Relaxed structures: P63/mmc Mg(10-10) on Cmc21 MoP2(010)

2 cells of Mg(10-10) on 2 of MoP2(010), with [1-213] along [10-1]; the film is strained by +0.4% and −4.7% in the plane and +1.2% along its normal. The learned potential PET-MAD placed the film on the substrate, for up to three pairs of terminations. DFT then relaxed up to 6 Å on each side of the interface, with the rest of the substrate held and the rest of the film rigid, and the same atoms of each slab alone.

The interface (Mg20Mo12P24), relaxed in r2SCAN+rVV10:
56
Lattice="3.1557 4.9901 0 -3.1557 4.9901 0 0 0 43.2" pbc="T T F"
P -1.584 3.589 7.265
P 1.571 3.589 7.265
Mo -0.003 4.972 8.617
Mo -0.003 9.962 8.617
P -1.581 6.895 8.666
P 1.575 6.895 8.666
P -1.581 4.399 10.35
P 1.574 4.399 10.35
Mo -0.005 2.489 10.581
Mo -0.005 7.479 10.581
P -1.584 5.998 11.786
P 1.571 5.998 11.786
P 0 3.476 12.878
P 0 8.466 12.878
Mo -1.578 4.99 14.077
Mo 1.578 4.99 14.077
P 0 1.903 14.347
P 0 6.893 14.347
P 0 4.398 15.896
P 0 9.388 15.896
Mo -1.578 2.495 16.166
Mo 1.578 2.495 16.166
P 0 0.981 17.364
P 0 5.971 17.364
P -1.58 3.499 18.455
P 1.575 3.499 18.455
Mo -0.003 0.003 19.686
Mo -0.003 4.993 19.686
P -1.581 6.901 19.904
P 1.575 6.901 19.904
P -1.581 4.424 21.523
P 1.575 4.424 21.523
Mo -0.003 2.52 21.682
Mo -0.003 7.51 21.682
P -1.581 6.101 22.939
P 1.575 6.101 22.939
Mg -1.583 3.643 24.101
Mg 1.573 3.643 24.101
Mg -0.005 1.169 25.099
Mg -0.005 6.159 25.099
Mg -0.007 3.65 26.86
Mg -0.007 8.64 26.86
Mg -1.584 6.147 27.827
Mg 1.571 6.147 27.827
Mg -1.585 3.665 29.671
Mg 1.571 3.665 29.671
Mg -0.007 1.17 30.588
Mg -0.007 6.16 30.588
Mg -0.01 3.666 32.441
Mg -0.01 8.656 32.441
Mg -1.588 6.159 33.333
Mg 1.567 6.159 33.333
Mg -1.591 3.664 35.225
Mg 1.565 3.664 35.225
Mg -0.013 1.169 36.073
Mg -0.013 6.159 36.073

The strained slab of P63/mmc Mg(10-10) alone (Mg20), relaxed in r2SCAN+rVV10:
20
Lattice="3.1557 4.9901 0 -3.1557 4.9901 0 0 0 25.6" pbc="T T F"
Mg -1.587 3.673 6.858
Mg 1.569 3.673 6.858
Mg -0.008 1.177 7.703
Mg -0.008 6.167 7.703
Mg -0.008 3.672 9.596
Mg -0.008 8.662 9.596
Mg -1.585 6.167 10.488
Mg 1.571 6.167 10.488
Mg -1.585 3.672 12.34
Mg 1.57 3.672 12.34
Mg -0.008 1.177 13.258
Mg -0.008 6.167 13.258
Mg -0.011 3.673 15.11
Mg -0.011 8.663 15.11
Mg -1.589 6.166 16.003
Mg 1.567 6.166 16.003
Mg -1.592 3.672 17.895
Mg 1.564 3.672 17.895
Mg -0.014 1.177 18.742
Mg -0.014 6.167 18.742
